Relaxed structures from a DFT study of Ru on Cu's site at the 1/2⟨110⟩ 60° dislocation in Cu (Fm-3m)

They can include metastable forms and reference structures, such as a clean host or a free molecule. Learned potentials proposed many of the starting structures, and made any amorphous part.

The defect in the dipole's cell (Cu629Ru), relaxed in PBEsol with the first 423 atoms held:
630
Lattice="38.3183 0 -0.6299 1.134 24.7042 0.6525 0 0 7.559" pbc="T T T"
Cu 37.302 9.267 -0.253
Cu 34.447 11.239 -0.177
Cu 31.819 0.883 -0.057
Cu 25.798 4.902 -0.086
Cu 21.376 4.965 -0.121
Cu 16.905 5.121 -0.135
Cu 22.924 6.986 -0.073
Cu 27.272 6.958 -0.053
Cu 31.613 7.018 -0.056
Cu 18.603 7.118 -0.092
Cu 35.933 7.139 -0.117
Cu 33.022 9.123 -0.106
Cu 30.176 11.139 -0.064
Cu 36.321 1.027 0.007
Cu 33.232 2.956 -0.027
Cu 37.722 3.107 0.033
Cu 30.205 4.933 -0.049
Cu 34.618 5.036 -0.019
Cu 24.434 9.028 -0.037
Cu 28.729 9.04 -0.048
Cu 20.152 9.137 -0.045
Cu 1.882 7.311 0.271
Cu 34.638 21.572 0.59
Cu 36.044 23.65 0.636
Cu 2.519 1.179 0.718
Cu 0.779 5.183 0.729
Cu 37.773 19.651 0.664
Cu 39.147 21.733 0.676
Cu 3.948 3.23 0.837
Cu 36.519 17.538 0.844
Cu 7.054 1.239 0.867
Cu 38.01 13.446 0.908
Cu 11.574 1.232 0.953
Cu 8.514 3.272 1.002
Cu 5.376 5.264 1.049
Cu 36.582 11.314 0.997
Cu 35.155 15.408 1.004
Cu 13.071 3.241 1.051
Cu 19.151 5.034 1.129
Cu 14.624 5.216 1.125
Cu 9.965 5.306 1.124
Cu 38.073 7.225 1.056
Cu 35.164 9.186 1.094
Cu 33.741 13.292 1.095
Cu 34.068 0.947 1.237
Cu 31.001 2.902 1.207
Cu 23.59 4.921 1.154
Cu 28.002 4.907 1.194
Cu 32.408 4.977 1.225
Cu 20.756 7.04 1.176
Cu 25.098 6.959 1.198
Cu 29.444 6.98 1.209
Cu 33.777 7.071 1.185
Cu 16.478 7.215 1.163
Cu 8.213 7.37 1.197
Cu 12.332 7.409 1.169
Cu 26.582 9.021 1.222
Cu 22.288 9.067 1.22
Cu 30.876 9.075 1.191
Cu 18.027 9.23 1.212
Cu 13.807 9.441 1.219
Cu 9.595 9.493 1.25
Cu 32.311 11.181 1.15
Cu 35.471 3.026 1.258
Cu 36.843 5.107 1.274
Cu 5.38 9.435 1.33
Cu 6.79 11.538 1.327
Cu 15.279 11.455 1.26
Cu 11.032 11.574 1.276
Cu 8.23 13.638 1.325
Cu 12.496 13.624 1.302
Cu 9.696 15.72 1.333
Cu 13.987 15.659 1.337
Cu 6.839 17.767 1.347
Cu 3.883 19.775 1.335
Cu 2.234 23.81 1.326
Cu 4.005 7.338 1.35
Cu 2.533 11.462 1.442
Cu 3.964 13.57 1.393
Cu 1.111 15.571 1.445
Cu 5.401 15.675 1.358
Cu 2.503 17.683 1.365
Cu 11.186 17.778 1.36
Cu 8.288 19.837 1.367
Cu 12.703 19.811 1.406
Cu 5.296 21.849 1.355
Cu 9.753 21.882 1.421
Cu 6.732 23.905 1.412
Cu 1.119 9.351 1.524
Cu 14.21 21.822 1.469
Cu 11.227 23.913 1.505
Cu 0.26 1.11 1.93
Cu 35.528 19.575 1.856
Cu 36.899 21.653 1.904
Cu 33.785 23.576 1.852
Cu 38.3 23.733 1.927
Cu 1.669 3.186 1.986
Cu 38.663 17.619 2.031
Cu 4.785 1.219 2.052
Cu 9.318 1.248 2.18
Cu 13.827 1.177 2.232
Cu 6.231 3.251 2.2
Cu 3.078 5.236 2.17
Cu 38.716 11.397 2.162
Cu 37.29 15.494 2.156
Cu 34.39 17.446 2.242
Cu 15.343 3.156 2.32
Cu 10.794 3.279 2.294
Cu 37.302 9.267 2.267
Cu 34.447 11.239 2.343
Cu 35.876 13.363 2.262
Cu 25.798 4.902 2.434
Cu 21.376 4.965 2.399
Cu 16.905 5.121 2.384
Cu 7.662 5.286 2.365
Cu 12.299 5.29 2.387
Cu 22.924 6.986 2.447
Cu 18.603 7.118 2.427
Cu 35.933 7.139 2.403
Cu 14.389 7.326 2.424
Cu 10.282 7.41 2.438
Cu 33.022 9.123 2.414
Cu 31.819 0.883 2.463
Cu 36.321 1.027 2.526
Cu 33.232 2.956 2.492
Cu 30.205 4.933 2.47
Cu 34.618 5.036 2.501
Cu 27.272 6.958 2.466
Cu 31.613 7.018 2.463
Cu 6.117 7.343 2.503
Cu 24.434 9.028 2.483
Cu 28.729 9.04 2.472
Cu 20.152 9.137 2.475
Cu 15.915 9.339 2.473
Cu 7.49 9.461 2.54
Cu 11.7 9.499 2.49
Cu 30.176 11.139 2.456
Cu 17.398 11.351 2.517
Cu 13.156 11.537 2.525
Cu 37.722 3.107 2.552
Cu 4.665 11.505 2.634
Cu 8.911 11.566 2.556
Cu 6.098 13.609 2.611
Cu 10.362 13.648 2.569
Cu 14.627 13.561 2.56
Cu 7.548 15.706 2.6
Cu 11.843 15.705 2.593
Cu 4.669 17.732 2.61
Cu 13.359 17.744 2.632
Cu 9.011 17.784 2.611
Cu 1.675 19.72 2.579
Cu 6.086 19.815 2.609
Cu 10.493 19.836 2.647
Cu 3.066 21.799 2.589
Cu 7.524 21.876 2.647
Cu 4.482 23.87 2.623
Cu 3.256 9.406 2.669
Cu 1.828 13.517 2.715
Cu 3.254 15.63 2.651
Cu 11.98 21.866 2.709
Cu 8.982 23.918 2.724
Cu 1.882 7.311 2.79
Cu 13.468 23.881 2.791
Cu 34.638 21.572 3.11
Cu 2.519 1.179 3.238
Cu 0.779 5.183 3.249
Cu 37.773 19.651 3.183
Cu 39.147 21.733 3.195
Cu 36.044 23.65 3.156
Cu 7.054 1.239 3.387
Cu 3.948 3.23 3.357
Cu 38.01 13.446 3.427
Cu 36.519 17.538 3.364
Cu 11.574 1.232 3.472
Cu 8.514 3.272 3.521
Cu 36.582 11.314 3.517
Cu 35.155 15.408 3.524
Cu 13.071 3.241 3.571
Cu 19.151 5.034 3.649
Cu 14.624 5.216 3.644
Cu 5.376 5.264 3.569
Cu 9.965 5.306 3.644
Cu 38.073 7.225 3.576
Cu 35.164 9.186 3.614
Cu 33.741 13.292 3.615
Cu 31.001 2.902 3.727
Cu 23.59 4.921 3.674
Cu 28.002 4.907 3.713
Cu 32.408 4.977 3.744
Cu 20.756 7.04 3.696
Cu 25.098 6.959 3.718
Cu 29.444 6.98 3.729
Cu 33.777 7.071 3.705
Cu 16.478 7.215 3.683
Cu 8.213 7.37 3.717
Cu 12.332 7.409 3.689
Cu 26.582 9.021 3.741
Cu 22.288 9.067 3.739
Cu 30.876 9.075 3.711
Cu 18.027 9.23 3.732
Cu 13.807 9.441 3.739
Cu 32.311 11.181 3.669
Cu 34.068 0.947 3.757
Cu 35.471 3.026 3.777
Cu 36.843 5.107 3.793
Cu 5.38 9.435 3.849
Cu 9.595 9.493 3.769
Cu 6.79 11.538 3.847
Cu 15.279 11.455 3.779
Cu 11.032 11.574 3.796
Cu 8.23 13.638 3.844
Cu 12.496 13.624 3.822
Cu 2.234 23.81 3.846
Cu 4.005 7.338 3.87
Cu 3.964 13.57 3.913
Cu 5.401 15.675 3.878
Cu 9.696 15.72 3.853
Cu 13.987 15.659 3.857
Cu 2.503 17.683 3.885
Cu 6.839 17.767 3.866
Cu 11.186 17.778 3.88
Cu 3.883 19.775 3.854
Cu 8.288 19.837 3.887
Cu 12.703 19.811 3.925
Cu 5.296 21.849 3.875
Cu 9.753 21.882 3.941
Cu 6.732 23.905 3.932
Cu 1.119 9.351 4.043
Cu 2.533 11.462 3.961
Cu 1.111 15.571 3.965
Cu 14.21 21.822 3.989
Cu 11.227 23.913 4.024
Cu 0.26 1.11 4.449
Cu 35.528 19.575 4.376
Cu 36.899 21.653 4.424
Cu 33.785 23.576 4.372
Cu 38.3 23.733 4.447
Cu 1.669 3.186 4.505
Cu 38.663 17.619 4.55
Cu 4.785 1.219 4.571
Cu 9.318 1.248 4.7
Cu 6.231 3.251 4.719
Cu 3.078 5.236 4.69
Cu 38.716 11.397 4.681
Cu 37.29 15.494 4.676
Cu 13.827 1.177 4.751
Cu 15.343 3.156 4.84
Cu 10.794 3.279 4.814
Cu 37.302 9.267 4.786
Cu 35.876 13.363 4.781
Cu 34.39 17.446 4.762
Cu 21.376 4.965 4.919
Cu 16.905 5.121 4.904
Cu 7.662 5.286 4.885
Cu 12.299 5.29 4.907
Cu 18.603 7.118 4.947
Cu 35.933 7.139 4.922
Cu 14.389 7.326 4.943
Cu 33.022 9.123 4.934
Cu 34.447 11.239 4.862
Cu 31.819 0.883 4.982
Cu 36.321 1.027 5.046
Cu 33.232 2.956 5.012
Cu 25.798 4.902 4.953
Cu 30.205 4.933 4.99
Cu 34.618 5.036 5.02
Cu 22.924 6.986 4.966
Cu 27.272 6.958 4.986
Cu 31.613 7.018 4.983
Cu 6.117 7.343 5.022
Cu 10.282 7.41 4.958
Cu 24.434 9.028 5.003
Cu 28.729 9.04 4.992
Cu 20.152 9.137 4.994
Cu 15.915 9.339 4.992
Cu 11.7 9.499 5.01
Cu 30.176 11.139 4.975
Cu 17.398 11.351 5.037
Cu 13.156 11.537 5.045
Cu 37.722 3.107 5.072
Cu 7.49 9.461 5.06
Cu 8.911 11.566 5.076
Cu 6.098 13.609 5.131
Cu 10.362 13.648 5.089
Cu 14.627 13.561 5.08
Cu 7.548 15.706 5.12
Cu 11.843 15.705 5.113
Cu 4.669 17.732 5.129
Cu 9.011 17.784 5.13
Cu 1.675 19.72 5.099
Cu 6.086 19.815 5.129
Cu 3.066 21.799 5.109
Cu 4.482 23.87 5.142
Cu 3.256 9.406 5.188
Cu 4.665 11.505 5.153
Cu 1.828 13.517 5.234
Cu 3.254 15.63 5.17
Cu 13.359 17.744 5.151
Cu 10.493 19.836 5.167
Cu 7.524 21.876 5.167
Cu 11.98 21.866 5.229
Cu 8.982 23.918 5.244
Cu 1.882 7.311 5.31
Cu 13.468 23.881 5.311
Cu 34.638 21.571 5.63
Cu 37.773 19.651 5.703
Cu 39.147 21.733 5.715
Cu 36.044 23.65 5.675
Cu 2.519 1.179 5.758
Cu 0.779 5.183 5.768
Cu 7.054 1.239 5.907
Cu 3.948 3.23 5.877
Cu 38.01 13.446 5.947
Cu 36.519 17.538 5.883
Cu 11.574 1.232 5.992
Cu 8.514 3.272 6.041
Cu 36.582 11.314 6.036
Cu 35.155 15.408 6.043
Cu 13.071 3.241 6.09
Cu 5.376 5.264 6.088
Cu 38.073 7.225 6.096
Cu 35.164 9.186 6.133
Cu 33.741 13.292 6.134
Cu 31.001 2.902 6.247
Cu 23.59 4.921 6.194
Cu 28.002 4.907 6.233
Cu 19.151 5.034 6.168
Cu 14.624 5.216 6.164
Cu 9.965 5.306 6.164
Cu 20.756 7.04 6.215
Cu 25.098 6.959 6.237
Cu 29.444 6.98 6.249
Cu 33.777 7.071 6.224
Cu 16.478 7.215 6.202
Cu 8.213 7.37 6.236
Cu 12.332 7.409 6.209
Cu 30.876 9.075 6.231
Cu 32.311 11.181 6.189
Cu 34.068 0.947 6.277
Cu 35.471 3.026 6.297
Cu 32.408 4.977 6.264
Cu 36.843 5.107 6.313
Cu 26.582 9.021 6.261
Cu 22.288 9.067 6.259
Cu 18.027 9.23 6.251
Cu 13.807 9.441 6.258
Cu 9.595 9.493 6.289
Cu 15.279 11.455 6.299
Cu 11.032 11.574 6.316
Cu 12.496 13.624 6.342
Cu 4.005 7.338 6.389
Cu 5.38 9.435 6.369
Cu 6.79 11.538 6.367
Cu 3.964 13.57 6.433
Cu 8.23 13.638 6.364
Cu 5.401 15.675 6.397
Cu 9.696 15.72 6.373
Cu 13.987 15.659 6.377
Cu 2.503 17.683 6.404
Cu 6.839 17.767 6.386
Cu 11.186 17.778 6.4
Cu 3.883 19.775 6.374
Cu 8.288 19.837 6.406
Cu 12.703 19.811 6.445
Cu 5.296 21.849 6.395
Cu 2.234 23.81 6.365
Cu 2.533 11.462 6.481
Cu 1.111 15.571 6.484
Cu 14.21 21.822 6.509
Cu 9.753 21.882 6.461
Cu 6.732 23.905 6.452
Cu 11.227 23.913 6.544
Cu 1.119 9.351 6.563
Cu 35.528 19.575 6.895
Cu 36.899 21.653 6.944
Cu 33.785 23.576 6.892
Cu 0.26 1.11 6.969
Cu 1.669 3.186 7.025
Cu 38.3 23.733 6.966
Cu 4.785 1.219 7.091
Cu 38.663 17.619 7.07
Cu 9.318 1.248 7.22
Cu 6.231 3.251 7.239
Cu 3.078 5.236 7.209
Cu 38.716 11.397 7.201
Cu 37.29 15.494 7.196
Cu 13.827 1.177 7.271
Cu 10.794 3.279 7.334
Cu 35.876 13.363 7.301
Cu 34.39 17.446 7.281
Cu 15.343 3.156 7.359
Cu 7.662 5.286 7.405
Cu 12.299 5.29 7.426
Cu 6.117 7.343 7.542
Cu 14.389 7.326 7.463
Cu 10.282 7.41 7.478
Cu 15.915 9.339 7.512
Cu 11.7 9.499 7.53
Cu 7.49 9.461 7.58
Cu 17.398 11.351 7.556
Cu 13.156 11.537 7.565
Cu 8.911 11.566 7.595
Cu 10.362 13.648 7.61
Cu 14.627 13.561 7.599
Cu 7.548 15.706 7.64
Cu 11.843 15.705 7.633
Cu 4.669 17.732 7.649
Cu 1.675 19.72 7.619
Cu 6.086 19.815 7.648
Cu 3.066 21.799 7.628
Cu 3.256 9.406 7.708
Cu 4.665 11.505 7.673
Cu 6.098 13.609 7.651
Cu 3.254 15.63 7.69
Cu 13.359 17.744 7.671
Cu 9.011 17.784 7.651
Cu 10.493 19.836 7.686
Cu 7.524 21.876 7.688
Cu 11.98 21.866 7.75
Cu 4.482 23.87 7.662
Cu 1.828 13.517 7.754
Cu 8.982 23.918 7.763
Cu 13.468 23.881 7.83
Cu 18.336 0.995 -0.265
Cu 27.323 0.828 -0.154
Cu 22.832 0.853 -0.229
Cu 19.851 2.97 -0.184
Cu 24.317 2.869 -0.146
Cu 28.774 2.871 -0.083
Cu 31.609 13.243 -0.091
Cu 25.913 11.088 -0.015
Cu 21.644 11.159 -0.005
Cu 23.115 13.181 0.029
Cu 27.362 13.178 -0.004
Cu 28.778 15.288 0.008
Cu 30.154 17.4 0.036
Cu 24.572 15.218 0.064
Cu 20.36 15.387 0.083
Cu 25.968 17.347 0.117
Cu 21.895 17.413 0.132
Ru 24.013 19.414 0.165
Cu 28.657 19.46 0.203
Cu 25.526 21.478 0.27
Cu 22.472 23.555 0.327
Cu 33.241 19.515 0.438
Cu 30.081 21.495 0.381
Cu 26.992 23.5 0.39
Cu 31.522 23.529 0.526
Cu 20.588 0.909 1.01
Cu 16.082 1.09 0.985
Cu 25.074 0.824 1.061
Cu 22.087 2.906 1.091
Cu 26.544 2.857 1.144
Cu 17.603 3.059 1.066
Cu 29.57 0.843 1.158
Cu 28.045 11.107 1.227
Cu 29.481 13.211 1.22
Cu 30.892 15.311 1.212
Cu 32.266 17.404 1.168
Cu 23.778 11.103 1.254
Cu 19.517 11.247 1.256
Cu 25.242 13.155 1.277
Cu 20.989 13.261 1.295
Cu 16.753 13.47 1.3
Cu 22.459 15.268 1.337
Cu 26.674 15.255 1.3
Cu 18.245 15.488 1.344
Cu 23.935 17.261 1.408
Cu 28.052 17.378 1.35
Cu 19.797 17.503 1.391
Cu 15.526 17.684 1.384
Cu 26.356 19.443 1.437
Cu 21.675 19.516 1.436
Cu 17.143 19.687 1.428
Cu 30.939 19.482 1.535
Cu 23.231 21.495 1.509
Cu 18.697 21.662 1.489
Cu 15.711 23.816 1.549
Cu 27.801 21.478 1.571
Cu 24.729 23.505 1.611
Cu 20.217 23.633 1.57
Cu 29.254 23.508 1.71
Cu 32.362 21.517 1.751
Cu 22.832 0.848 2.29
Cu 18.337 0.994 2.254
Cu 19.85 2.975 2.334
Cu 27.316 0.82 2.366
Cu 24.317 2.868 2.373
Cu 28.771 2.866 2.438
Cu 31.608 13.244 2.429
Cu 33.019 15.344 2.382
Cu 25.913 11.087 2.503
Cu 21.643 11.159 2.515
Cu 27.362 13.18 2.515
Cu 28.778 15.287 2.527
Cu 23.114 13.18 2.551
Cu 18.873 13.367 2.558
Cu 24.574 15.207 2.59
Cu 20.356 15.382 2.601
Cu 16.123 15.583 2.602
Cu 25.983 17.337 2.638
Cu 30.152 17.401 2.556
Cu 21.877 17.394 2.651
Cu 17.676 17.602 2.651
Cu 24.001 19.422 2.704
Cu 28.645 19.461 2.721
Cu 19.391 19.6 2.69
Cu 14.917 19.76 2.68
Cu 16.448 21.751 2.741
Cu 25.505 21.451 2.789
Cu 20.952 21.571 2.757
Cu 22.472 23.549 2.847
Cu 17.961 23.728 2.82
Cu 30.077 21.494 2.902
Cu 26.98 23.487 2.908
Cu 33.241 19.515 2.958
Cu 31.521 23.529 3.046
Cu 20.585 0.916 3.527
Cu 16.082 1.09 3.504
Cu 25.072 0.821 3.58
Cu 22.088 2.905 3.611
Cu 17.604 3.058 3.585
Cu 29.568 0.841 3.678
Cu 26.544 2.857 3.664
Cu 28.044 11.107 3.746
Cu 29.482 13.21 3.74
Cu 30.891 15.311 3.731
Cu 32.267 17.403 3.687
Cu 23.778 11.101 3.773
Cu 19.518 11.248 3.775
Cu 25.244 13.147 3.799
Cu 20.991 13.265 3.815
Cu 16.753 13.47 3.82
Cu 26.674 15.254 3.822
Cu 22.462 15.277 3.855
Cu 18.245 15.488 3.864
Cu 23.931 17.296 3.904
Cu 28.053 17.381 3.873
Cu 19.798 17.506 3.912
Cu 15.525 17.683 3.902
Cu 21.664 19.507 3.948
Cu 17.143 19.687 3.948
Cu 26.346 19.435 3.957
Cu 23.225 21.48 4.025
Cu 18.691 21.663 4.01
Cu 30.935 19.482 4.053
Cu 27.787 21.469 4.09
Cu 24.724 23.494 4.13
Cu 20.214 23.636 4.09
Cu 15.711 23.816 4.068
Cu 29.248 23.503 4.228
Cu 32.363 21.517 4.271
Cu 22.832 0.849 4.808
Cu 18.337 0.994 4.776
Cu 27.316 0.821 4.885
Cu 24.317 2.868 4.893
Cu 19.851 2.972 4.855
Cu 31.608 13.243 4.948
Cu 33.018 15.344 4.902
Cu 28.772 2.868 4.957
Cu 25.914 11.085 5.026
Cu 21.644 11.16 5.035
Cu 27.362 13.18 5.034
Cu 28.78 15.287 5.047
Cu 23.115 13.182 5.067
Cu 18.873 13.367 5.078
Cu 24.573 15.214 5.1
Cu 20.356 15.382 5.123
Cu 16.123 15.583 5.122
Cu 30.153 17.4 5.074
Cu 25.983 17.334 5.153
Cu 21.877 17.395 5.171
Cu 17.676 17.602 5.168
Cu 23.998 19.418 5.187
Cu 28.648 19.459 5.241
Cu 19.391 19.601 5.213
Cu 14.917 19.76 5.2
Cu 25.499 21.446 5.309
Cu 20.95 21.573 5.273
Cu 16.447 21.751 5.263
Cu 17.961 23.728 5.34
Cu 30.077 21.493 5.418
Cu 26.978 23.486 5.429
Cu 22.468 23.558 5.359
Cu 33.239 19.514 5.476
Cu 31.522 23.528 5.565
Cu 20.587 0.91 6.049
Cu 16.082 1.09 6.024
Cu 25.073 0.824 6.1
Cu 22.088 2.906 6.129
Cu 17.603 3.06 6.105
Cu 29.57 0.842 6.197
Cu 26.544 2.857 6.183
Cu 32.266 17.403 6.207
Cu 23.778 11.103 6.291
Cu 28.045 11.108 6.265
Cu 19.517 11.247 6.295
Cu 25.242 13.155 6.317
Cu 29.481 13.211 6.26
Cu 20.99 13.262 6.335
Cu 16.753 13.47 6.339
Cu 26.674 15.253 6.344
Cu 30.892 15.311 6.251
Cu 22.459 15.269 6.373
Cu 18.245 15.487 6.384
Cu 23.935 17.269 6.405
Cu 28.053 17.378 6.395
Cu 19.797 17.503 6.434
Cu 15.526 17.683 6.421
Cu 26.361 19.441 6.474
Cu 21.675 19.519 6.462
Cu 17.144 19.687 6.469
Cu 23.222 21.509 6.535
Cu 18.696 21.662 6.53
Cu 30.939 19.482 6.573
Cu 27.801 21.475 6.608
Cu 24.726 23.505 6.648
Cu 20.217 23.634 6.611
Cu 15.711 23.816 6.588
Cu 29.253 23.506 6.747
Cu 32.362 21.517 6.79
Cu 33.019 15.344 7.422
Cu 18.872 13.368 7.598
Cu 16.123 15.583 7.642
Cu 17.674 17.602 7.689
Cu 19.395 19.6 7.731
Cu 14.917 19.76 7.719
Cu 20.955 21.572 7.795
Cu 16.446 21.752 7.781
Cu 17.961 23.729 7.86
